Relaxed surfaces of AlSi2Zr3Se3 (Pmmn)

Miller indices refer to the conventional cell with roughly a = 11.0 Å, b = 3.7 Å, c = 8.4 Å. A slab's termination, or an adsorbate's site, needn't be the most stable one. Unless it was free, the lattice is the bulk crystal's, which may come from another functional.

A (001) slab (4 Al, 12 Se, 8 Si and 12 Zr atoms), relaxed in r2SCAN:
36
Lattice="3.6463 0 0 0 10.9955 0 0 0 29.9388" pbc="T T F"
Se 0.912 0.923 7.424
Se 0.912 4.575 7.424
Se 0.912 8.247 7.486
Zr 2.735 2.749 8.469
Zr 2.735 6.385 8.511
Zr 2.735 10.108 8.511
Si 2.735 0.884 10.716
Al 0.912 2.749 10.71
Si 2.735 4.614 10.716
Si 0.912 6.38 10.724
Al 2.735 8.247 10.73
Si 0.912 10.113 10.724
Zr 0.912 0.886 12.939
Zr 0.912 4.612 12.939
Zr 0.912 8.247 12.974
Se 2.735 2.749 13.886
Se 2.735 6.426 13.938
Se 2.735 10.067 13.938
Se 0.912 0.928 16
Se 0.912 4.57 16
Se 0.912 8.247 16.053
Zr 2.735 2.749 16.965
Zr 2.735 6.384 17
Zr 2.735 10.11 17
Si 2.735 0.882 19.215
Al 0.912 2.749 19.209
Si 2.735 4.615 19.215
Si 0.912 6.382 19.223
Al 2.735 8.247 19.229
Si 0.912 10.112 19.223
Zr 0.912 0.887 21.428
Zr 0.912 4.61 21.428
Zr 0.912 8.247 21.469
Se 2.735 2.749 22.453
Se 2.735 6.421 22.515
Se 2.735 10.073 22.515

A (311) slab (10 Al, 30 Se, 20 Si and 30 Zr atoms), relaxed in r2SCAN:
90
Lattice="9.2543 0 0 4.3101 14.8992 0 0 0 26.1146" pbc="T T F"
Se 1.835 0.837 7.54
Se 3.174 5.828 7.542
Se 4.686 10.796 7.543
Zr 1.771 3.517 7.845
Zr 3.147 8.545 7.805
Zr 4.705 13.487 7.862
Si 8.267 2.981 8.071
Si 10.416 10.4 8.079
Al 11.017 12.956 8.148
Si 7.508 0.542 8.162
Al 8.803 5.505 8.18
Se 5.996 7.701 8.23
Si 9.647 8.082 8.218
Se 4.556 2.751 8.252
Se 7.497 12.675 8.271
Zr 6.03 5.005 8.734
Zr 7.574 9.923 8.705
Zr 4.66 0.058 8.783
Zr 9.551 1.277 9.995
Zr 10.945 6.291 10.007
Zr 12.461 11.231 10.003
Se 1.899 3.531 10.396
Se 3.362 8.486 10.37
Se 4.809 13.445 10.402
Si 6.755 0.739 10.531
Al 7.482 3.266 10.494
Al 9.651 10.703 10.525
Si 8.141 5.772 10.638
Si 8.902 8.207 10.561
Si 10.328 13.233 10.619
Se 4.491 5.462 10.849
Se 5.992 10.42 10.838
Se 3.07 0.51 10.87
Zr 4.675 2.732 11.121
Zr 6.126 7.669 11.112
Zr 7.577 12.671 11.155
Zr 9.478 4.049 12.525
Zr 10.959 8.987 12.5
Zr 12.353 13.934 12.503
Se 3.314 11.199 12.743
Se 0.392 1.284 12.752
Se 1.867 6.251 12.754
Si 9.604 13.397 13.049
Al 6.023 1.007 13.05
Si 6.745 3.502 13.06
Si 7.453 5.942 13.055
Al 8.176 8.438 13.065
Si 8.904 10.947 13.066
Se 3.077 3.194 13.36
Se 4.552 8.161 13.362
Se 5.94 13.145 13.371
Zr 3.239 0.458 13.614
Zr 4.72 5.396 13.589
Zr 6.156 10.41 13.611
Zr 8.073 1.775 15.003
Zr 9.524 6.713 14.993
Zr 10.931 11.673 14.96
Se 11.128 8.935 15.245
Se 9.707 3.983 15.265
Se 12.516 13.924 15.276
Si 6.058 3.672 15.477
Si 8.18 11.111 15.495
Si 5.296 1.238 15.553
Al 6.716 6.179 15.621
Si 7.443 8.705 15.583
Al 8.857 13.641 15.589
Se 1.582 0.958 15.745
Se 3.045 5.914 15.719
Se 4.446 10.898 15.713
Zr 3.254 3.153 16.107
Zr 4.647 8.167 16.12
Zr 6.048 13.113 16.111
Zr 9.539 9.387 17.332
Zr 8.168 4.439 17.381
Zr 10.935 14.421 17.409
Se 11.012 11.669 17.843
Si 4.552 1.362 17.897
Se 8.203 1.744 17.884
Al 5.395 3.939 17.935
Se 9.643 6.693 17.863
Si 5.932 6.464 18.043
Si 6.691 8.903 17.952
Al 7.492 11.388 17.967
Si 8.093 13.944 18.035
Zr 1.798 0.9 18.31
Zr 3.173 5.927 18.27
Zr 4.55 10.857 18.253
Se 1.77 3.617 18.573
Se 3.109 8.608 18.574
Se 4.568 13.548 18.572

A (310) slab (8 Al, 24 Se, 16 Si and 24 Zr atoms), relaxed in r2SCAN with the first 36 atoms held:
72
Lattice="8.5057 0 0 0 15.5101 0 0 0 24.0909" pbc="T T F"
Se 3.217 1.311 10.098
Zr 6.284 1.34 10.127
Zr 2.221 3.883 10.085
Se 5.289 3.912 10.114
Se 3.167 6.489 10.106
Zr 6.252 6.489 10.106
Zr 2.221 9.095 10.127
Se 5.289 9.066 10.098
Zr 6.284 11.638 10.085
Se 3.217 11.667 10.114
Zr 2.253 14.244 10.106
Se 5.338 14.244 10.106
Si 0.003 0.056 11.421
Si 8.503 2.596 11.376
Al 8.502 5.203 11.398
Si 8.503 7.811 11.421
Si 0.003 10.351 11.376
Al 0.004 12.958 11.398
Zr 2.221 1.311 12.67
Se 5.289 1.341 12.699
Se 3.167 3.917 12.691
Zr 6.252 3.917 12.691
Zr 2.221 6.524 12.712
Se 5.289 6.494 12.683
Se 3.217 9.096 12.699
Zr 6.284 9.066 12.67
Zr 2.253 11.673 12.691
Se 5.338 11.673 12.691
Se 3.217 14.249 12.683
Zr 6.284 14.279 12.712
Si 8.503 0.024 13.961
Al 8.502 2.632 13.983
Si 8.503 5.239 14.006
Si 0.003 7.779 13.961
Al 0.004 10.387 13.983
Si 0.003 12.994 14.006
Se 5.481 1.305 7.301
Se 3.117 3.894 7.279
Se 5.457 6.49 7.286
Se 3.025 9.06 7.301
Se 5.389 11.649 7.279
Se 3.049 14.245 7.286
Zr 2.35 1.343 7.721
Zr 2.345 6.447 7.718
Zr 6.156 9.098 7.721
Zr 6.161 14.203 7.718
Zr 6.267 3.896 7.759
Zr 2.239 11.651 7.759
Si 0.021 5.175 8.719
Si 8.485 12.93 8.719
Al 0.002 0.019 8.758
Si 0.024 2.611 8.805
Al 8.504 7.774 8.758
Si 8.482 10.366 8.805
Zr 6.21 1.385 15.168
Zr 6.217 6.42 15.168
Zr 2.296 9.14 15.168
Zr 2.289 14.175 15.168
Zr 2.172 3.981 15.257
Zr 6.333 11.736 15.257
Se 3.183 1.315 15.435
Se 5.172 3.907 15.389
Se 5.323 9.07 15.435
Se 3.334 11.662 15.389
Se 3.138 6.563 15.473
Se 5.367 14.318 15.473
Al 0.822 0.98 16.159
Al 7.684 8.735 16.159
Si 8.471 5.221 16.404
Si 0.035 12.976 16.404
Si 8.063 2.913 16.515
Si 0.443 10.668 16.515

A (310) slab (8 Al, 24 Se, 16 Si and 24 Zr atoms), relaxed in r2SCAN:
72
Lattice="8.5057 0 0 0 15.5101 0 0 0 25.3399" pbc="T T F"
Si 0.116 8.21 7.766
Al 7.663 5.954 7.869
Si 8.433 0.643 7.994
Se 2.996 3.95 8.53
Se 5.528 11.697 8.536
Se 5.236 1.346 8.632
Se 5.209 6.499 8.629
Se 3.214 9.154 8.637
Se 3.172 14.243 8.59
Zr 2.329 1.313 8.936
Zr 2.101 6.607 8.881
Zr 6.235 9.031 8.887
Zr 6.354 14.343 8.922
Zr 6.006 3.905 8.965
Zr 2.478 11.728 9.036
Al 8.449 2.583 9.96
Al 0.047 10.388 10.05
Si 0.057 12.96 10.026
Si 8.461 7.793 10.098
Si 8.445 5.154 10.16
Si 0.044 15.447 10.201
Zr 2.187 3.934 11.312
Se 3.184 6.522 11.344
Zr 6.24 6.485 11.341
Zr 6.326 11.708 11.324
Se 3.195 1.343 11.424
Zr 6.246 1.329 11.398
Se 5.248 3.91 11.437
Zr 2.261 9.092 11.366
Se 5.324 9.109 11.387
Se 3.256 11.666 11.45
Zr 2.259 14.231 11.367
Se 5.302 14.274 11.366
Al 8.489 7.814 12.646
Al 0.017 0.06 12.694
Si 0.009 2.658 12.668
Si 8.497 5.217 12.672
Si 8.494 10.433 12.69
Si 0.012 12.952 12.65
Se 3.258 3.965 13.903
Zr 2.26 6.546 13.942
Se 5.311 6.532 13.916
Se 5.25 11.719 13.89
Zr 2.266 1.39 13.998
Se 5.321 1.353 13.996
Zr 6.319 3.941 14.027
Se 3.204 9.111 13.974
Zr 6.247 9.154 13.972
Zr 2.18 11.677 14.016
Se 3.182 14.276 13.953
Zr 6.244 14.293 13.974
Si 8.461 7.938 15.139
Si 0.045 0.082 15.242
Si 0.061 2.721 15.18
Si 8.448 10.425 15.314
Al 8.458 12.997 15.29
Al 0.057 5.292 15.38
Zr 6.028 11.657 16.304
Zr 2.499 3.97 16.375
Zr 6.177 6.562 16.404
Zr 2.152 9.042 16.418
Zr 6.404 1.268 16.459
Zr 2.271 14.354 16.453
Se 3.297 1.375 16.711
Se 3.269 6.528 16.708
Se 5.334 9.141 16.75
Se 5.292 14.231 16.703
Se 5.51 3.925 16.809
Se 2.978 11.688 16.804
Si 0.073 7.232 17.346
Al 0.843 1.921 17.471
Si 8.389 15.175 17.574

A (211) slab (8 Al, 24 Se, 16 Si and 24 Zr atoms), relaxed in r2SCAN:
72
Lattice="9.2543 0 0 2.8734 12.8774 0 0 0 26.6786" pbc="T T F"
Se 1.959 1.903 7.362
Si 7.401 1.572 7.892
Zr 3.336 12.691 7.941
Se 3.292 9.955 8.221
Al 9.597 12.096 8.449
Zr 4.628 1.244 8.628
Se 6.078 11.847 8.577
Si 9.005 9.648 8.839
Zr 1.765 7.789 8.912
Se 1.78 5.115 9.167
Si 8.228 7.403 9.399
Zr 9.535 2.772 9.469
Se 4.565 7.049 9.476
Zr 6.156 9.282 9.542
Al 7.397 4.926 9.721
Si 6.71 2.436 10.085
Se 0.49 0.213 10.459
Se 3.067 2.255 10.547
Zr 4.608 4.53 10.476
Zr 11.045 10.801 10.561
Si 6.005 0.026 10.77
Al 8.23 10.414 11.177
Zr 6.141 12.461 11.384
Zr 9.529 5.975 11.454
Se 1.95 8.207 11.451
Se 4.568 10.192 11.534
Si 7.484 7.97 11.677
Si 6.726 5.584 12.143
Se 9.633 3.335 12.196
Zr 4.703 7.539 12.329
Zr 8.036 1.088 12.424
Se 3.054 5.339 12.502
Al 6.011 3.129 12.577
Si 5.298 0.663 13.084
Zr 3.227 2.687 13.249
Se 11.146 11.327 13.239
Se 1.616 0.472 13.44
Zr 9.534 9.113 13.429
Si 7.464 11.136 13.595
Al 6.751 8.67 14.102
Se 9.708 6.461 14.177
Zr 8.059 4.261 14.35
Zr 4.726 10.712 14.254
Si 6.036 6.215 14.535
Se 3.129 8.464 14.483
Si 5.278 3.83 15.002
Se 8.194 1.608 15.145
Se 1.558 3.593 15.228
Zr 3.233 5.825 15.224
Zr 9.494 12.216 15.295
Al 4.532 1.386 15.502
Si 6.756 11.774 15.909
Zr 1.717 0.999 16.118
Se 9.695 9.545 16.131
Zr 8.154 7.27 16.202
Se 3.017 11.587 16.219
Si 6.052 9.364 16.594
Al 5.365 6.874 16.957
Zr 6.606 2.517 17.137
Se 8.196 4.751 17.202
Zr 3.227 9.027 17.209
Si 4.534 4.396 17.28
Se 1.727 6.685 17.511
Si 3.757 2.151 17.84
Zr 1.743 4.01 17.766
Zr 8.134 10.556 18.051
Se 9.557 12.83 18.101
Al 6.038 12.581 18.23
Se 9.47 1.844 18.457
Zr 3.045 11.986 18.738
Si 5.36 10.228 18.787
Se 10.803 9.897 19.317

A (210) slab (8 Al, 24 Se, 16 Si and 24 Zr atoms), relaxed in r2SCAN:
72
Lattice="8.5057 0 0 0 13.1941 0 0 0 26.6611" pbc="T T F"
Se 5.27 7.897 7.29
Si 8.435 1.827 7.83
Se 2.989 5.186 7.777
Zr 2.529 7.712 7.821
Zr 5.985 5.497 8.185
Se 5.27 2.876 8.313
Si 0.361 9.23 8.402
Al 7.836 11.379 8.466
Zr 2.268 2.738 8.67
Se 3.101 0.196 8.829
Si 8.48 6.852 8.953
Zr 6.301 0.474 9.092
Se 5.421 11.005 9.346
Al 8.433 4.306 9.37
Zr 2.274 10.964 9.662
Zr 6.321 8.43 9.918
Se 3.343 8.47 10.119
Si 0.01 1.791 10.16
Zr 2.195 5.871 10.518
Se 5.242 5.907 10.579
Si 0.043 12.527 10.642
Zr 6.226 3.351 11.048
Al 0.043 9.897 11.003
Se 3.171 3.345 11.083
Si 0 7.348 11.473
Zr 2.243 0.776 11.559
Se 5.275 0.828 11.55
Zr 6.292 11.494 12.011
Si 8.485 4.88 12.052
Se 3.247 11.466 12.088
Se 5.382 8.942 12.535
Al 8.494 2.354 12.636
Zr 2.257 8.942 12.601
Se 3.209 6.413 13.078
Zr 6.304 6.369 13.08
Si 8.504 12.969 13.083
Zr 2.202 3.895 13.582
Se 5.296 3.852 13.583
Si 0.002 10.49 13.578
Al 0.012 7.91 14.025
Se 3.124 1.322 14.126
Zr 6.249 1.322 14.06
Si 0.021 5.384 14.609
Zr 2.214 11.965 14.65
Se 5.259 11.993 14.573
Se 3.231 9.437 15.111
Zr 6.263 9.489 15.102
Si 0 2.917 15.188
Zr 2.28 6.914 15.614
Se 5.334 6.919 15.578
Al 8.462 0.368 15.658
Si 8.463 10.932 16.019
Se 3.264 4.357 16.082
Zr 6.311 4.394 16.143
Se 5.163 1.795 16.542
Si 8.496 8.474 16.501
Zr 2.185 1.835 16.743
Zr 6.232 12.495 16.999
Al 0.073 5.959 17.291
Se 3.085 12.454 17.315
Zr 2.205 9.79 17.569
Si 0.026 3.412 17.708
Se 5.404 10.069 17.832
Zr 6.238 7.526 17.991
Al 0.67 12.08 18.195
Si 8.145 1.034 18.259
Se 3.236 7.389 18.348
Zr 2.52 4.768 18.476
Zr 5.977 2.553 18.84
Si 0.071 8.438 18.831
Se 5.517 5.079 18.884
Se 3.236 2.367 19.371

A (301) slab (8 Al, 24 Se, 16 Si and 24 Zr atoms), relaxed in r2SCAN:
72
Lattice="3.6463 0 0 0 27.7853 0 0 0 27.6399" pbc="T T F"
Se 2.735 9.016 7.39
Se 2.735 18.487 7.369
Se 2.735 27.551 7.495
Al 2.735 14.491 7.897
Si 2.735 5.132 7.982
Si 2.735 23.717 8.079
Zr 0.912 16.87 8.624
Zr 0.912 7.401 8.669
Zr 2.735 11.59 8.789
Zr 2.735 21.042 8.785
Zr 0.912 25.981 8.818
Zr 2.735 2.388 8.857
Si 0.912 13.628 9.497
Al 0.912 4.513 9.574
Si 0.912 23.14 9.595
Se 0.912 10.037 10.034
Se 0.912 19.464 10.039
Se 0.912 0.851 10.121
Se 2.735 16.771 10.704
Se 2.735 7.43 10.798
Se 2.735 26.058 10.93
Si 2.735 13.029 11.186
Al 2.735 22.401 11.323
Si 2.735 3.805 11.359
Zr 0.912 15.099 11.998
Zr 2.735 10.246 12.07
Zr 2.735 19.598 12.106
Zr 2.735 1.065 12.173
Zr 0.912 5.852 12.204
Zr 0.912 24.455 12.253
Al 0.912 12.332 12.912
Si 0.912 3.129 13.009
Si 0.912 21.627 13.028
Se 0.912 17.925 13.321
Se 0.912 8.658 13.373
Se 0.912 27.251 13.537
Se 2.735 15.266 14.103
Se 2.735 6.074 14.267
Se 2.735 24.591 14.319
Si 2.735 11.603 14.631
Si 2.735 20.889 14.612
Al 2.735 2.4 14.728
Zr 2.735 8.88 15.436
Zr 2.735 18.062 15.387
Zr 0.912 13.666 15.467
Zr 0.912 22.918 15.534
Zr 0.912 4.485 15.569
Zr 2.735 27.417 15.642
Si 0.912 10.927 16.281
Al 0.912 20.116 16.317
Si 0.912 1.702 16.454
Se 0.912 16.459 16.71
Se 0.912 7.302 16.841
Se 0.912 25.746 16.935
Se 2.735 13.88 17.519
Se 2.735 4.694 17.606
Se 2.735 23.052 17.6
Si 2.735 19.377 18.044
Si 2.735 1.103 18.143
Al 2.735 10.219 18.066
Zr 0.912 12.343 18.783
Zr 2.735 16.536 18.822
Zr 0.912 3.141 18.851
Zr 0.912 21.475 18.855
Zr 2.735 7.331 18.971
Zr 2.735 25.647 19.016
Si 0.912 18.8 19.561
Al 0.912 0.24 19.743
Si 0.912 9.599 19.658
Se 0.912 14.966 20.145
Se 0.912 5.715 20.25
Se 0.912 24.029 20.271

A (110) slab (6 Al, 18 Se, 12 Si and 18 Zr atoms), relaxed in r2SCAN:
54
Lattice="8.5057 0 0 0 11.5843 0 0 0 25.383" pbc="T T F"
Se 3.143 3.462 7.896
Se 5.325 9.201 7.902
Al 0.767 7.018 8.27
Zr 2.481 9.288 8.34
Zr 5.856 3.464 8.403
Si 8.072 4.994 8.512
Si 0.337 10.988 8.593
Se 5.404 1.053 9.063
Se 3.207 6.86 9.142
Zr 2.37 1.257 9.324
Zr 6.179 7.058 9.311
Si 0.075 8.872 9.818
Si 8.456 2.974 9.868
Zr 2.171 4.61 10.335
Zr 6.316 10.385 10.284
Se 3.346 10.505 10.448
Se 5.143 4.718 10.484
Al 0.039 0.569 10.842
Al 8.441 6.364 10.916
Zr 6.288 2.34 11.528
Zr 2.232 8.137 11.52
Se 3.214 2.351 11.557
Se 5.281 8.151 11.551
Si 8.479 4.055 12.098
Si 0.022 9.848 12.115
Zr 2.247 0.013 12.688
Se 5.412 0.022 12.672
Se 3.094 5.824 12.71
Zr 6.258 5.833 12.695
Si 0.027 1.791 13.285
Si 8.484 7.582 13.268
Se 5.292 3.495 13.826
Se 3.225 9.279 13.832
Zr 2.218 3.506 13.855
Zr 6.274 9.293 13.863
Al 8.467 5.276 14.541
Al 0.065 11.066 14.467
Se 3.362 1.127 14.899
Se 5.16 6.925 14.935
Zr 6.334 1.235 15.048
Zr 2.19 7.045 15.099
Si 0.05 2.871 15.515
Si 8.431 8.558 15.565
Zr 6.136 4.588 16.059
Zr 2.326 10.372 16.072
Se 5.298 10.57 16.241
Se 3.101 4.793 16.32
Si 8.168 6.442 16.79
Si 0.434 0.851 16.871
Zr 2.65 2.381 16.98
Zr 6.024 8.141 17.043
Al 7.738 10.412 17.113
Se 5.363 2.384 17.487
Se 3.18 8.229 17.481

A (011) slab (8 Al, 24 Se, 16 Si and 24 Zr atoms), relaxed in r2SCAN:
72
Lattice="9.2543 0 0 0 10.9955 0 0 0 27.5851" pbc="T T F"
Se 2.014 0.913 7.419
Se 2.014 4.585 7.419
Se 1.985 8.247 7.405
Si 7.351 0.693 7.917
Si 7.351 4.805 7.917
Al 7.315 8.247 8.003
Zr 0.484 2.749 8.713
Zr 0.391 6.395 8.701
Zr 0.391 10.099 8.701
Zr 4.655 0.888 8.807
Zr 4.655 4.61 8.807
Zr 4.518 8.247 8.805
Al 6.815 2.749 9.409
Si 6.659 6.343 9.617
Si 6.659 10.151 9.617
Se 3.104 2.749 10.046
Se 3.036 6.41 10.05
Se 3.036 10.083 10.05
Se 0.452 0.923 10.805
Se 0.452 4.575 10.805
Se 0.406 8.247 10.789
Si 6.018 0.915 11.275
Si 6.018 4.583 11.275
Al 6.016 8.247 11.281
Zr 3.254 0.887 12.101
Zr 8.094 2.749 12.131
Zr 3.254 4.611 12.101
Zr 8.068 6.387 12.142
Zr 3.225 8.247 12.078
Zr 8.068 10.107 12.142
Al 5.295 2.749 12.979
Si 5.313 6.363 12.95
Si 5.313 10.13 12.95
Se 1.662 2.749 13.392
Se 1.617 6.43 13.382
Se 1.617 10.064 13.382
Se 8.271 0.932 14.203
Se 8.271 4.566 14.203
Se 8.226 8.247 14.193
Si 4.576 0.866 14.635
Si 4.576 4.632 14.635
Al 4.593 8.247 14.606
Zr 1.82 0.889 15.443
Zr 1.82 4.609 15.443
Zr 6.664 2.749 15.507
Zr 6.634 6.385 15.485
Zr 1.794 8.247 15.454
Zr 6.634 10.109 15.485
Al 3.872 2.749 16.304
Si 3.871 6.412 16.31
Si 3.871 10.081 16.31
Se 0.228 2.749 16.796
Se 0.182 6.42 16.78
Se 0.182 10.073 16.78
Se 6.852 0.913 17.535
Se 6.852 4.585 17.535
Se 6.784 8.247 17.539
Si 3.23 0.845 17.968
Si 3.23 4.653 17.968
Al 3.073 8.247 18.176
Zr 5.37 2.749 18.78
Zr 5.234 6.386 18.778
Zr 5.234 10.108 18.778
Zr 0.243 0.897 18.885
Zr 0.243 4.601 18.885
Zr 0.15 8.247 18.872
Al 2.573 2.749 19.582
Si 2.537 6.19 19.668
Si 2.537 10.303 19.668
Se 7.903 2.749 20.18
Se 7.874 6.411 20.166
Se 7.874 10.083 20.166

A (111) slab (8 Al, 24 Se, 16 Si and 24 Zr atoms), relaxed in r2SCAN with the first 30 atoms held:
72
Lattice="9.2543 0 0 1.4367 11.4949 0 0 0 28.6042" pbc="T T F"
Se 9.651 5.815 11.759
Zr 3.262 1.979 11.874
Al 6.018 5.69 12.167
Al 6.744 11.437 12.17
Zr 8.063 3.653 12.463
Se 3.111 11.313 12.577
Se 9.696 9.326 12.85
Zr 3.232 5.46 12.922
Si 5.301 3.418 13.226
Si 6.024 9.165 13.229
Zr 8.063 7.216 13.548
Se 1.629 3.34 13.631
Se 8.26 1.315 13.912
Zr 3.262 8.934 13.994
Si 4.588 1.237 14.316
Si 5.301 6.985 14.314
Zr 8.093 10.69 14.62
Se 1.629 6.824 14.693
Se 8.215 4.837 14.965
Zr 1.825 1.002 15.08
Al 4.581 4.713 15.372
Al 5.307 10.46 15.376
Zr 6.627 2.676 15.668
Se 1.674 10.336 15.783
Zr 1.796 4.483 16.128
Se 8.26 8.349 16.055
Si 3.864 2.441 16.432
Si 4.588 8.188 16.434
Se 9.446 2.363 16.836
Zr 6.627 6.239 16.754
Se 1.975 3.255 7.393
Si 7.393 3.053 7.984
Zr 0.465 1.361 8.441
Se 1.913 6.801 8.472
Zr 4.644 2.913 8.767
Al 7.314 6.614 9.039
Al 6.687 0.889 9.075
Zr 9.622 4.665 9.212
Se 3.17 0.721 9.282
Se 1.872 10.318 9.408
Zr 4.522 6.408 9.781
Si 6.698 4.326 9.953
Si 7.512 10.11 10.045
Zr 9.565 8.167 10.306
Se 3.047 4.294 10.444
Se 0.495 2.351 10.789
Zr 4.692 9.979 10.829
Si 6.006 2.216 11.146
Si 6.69 8.015 11.056
Zr 8.152 0.125 11.423
Se 3.049 7.852 11.478
Se 6.834 0.311 17.13
Zr 1.769 7.998 17.214
Si 3.847 5.991 17.484
Si 3.174 0.243 17.567
Se 9.379 5.804 17.826
Zr 6.697 9.661 17.768
Se 6.758 3.877 18.182
Zr 0.321 0.054 18.324
Al 3.913 9.45 18.617
Al 3.078 3.712 18.722
Zr 5.22 1.726 18.799
Se 9.519 9.345 19.217
Se 6.733 7.506 19.347
Zr 9.432 3.46 19.379
Si 3.109 7.128 19.482
Si 2.514 1.362 19.581
Zr 5.206 5.36 19.859
Se 7.912 1.36 20.13
Zr 9.514 6.794 20.191
Si 2.456 5.208 20.713
Se 7.9 4.929 21.183
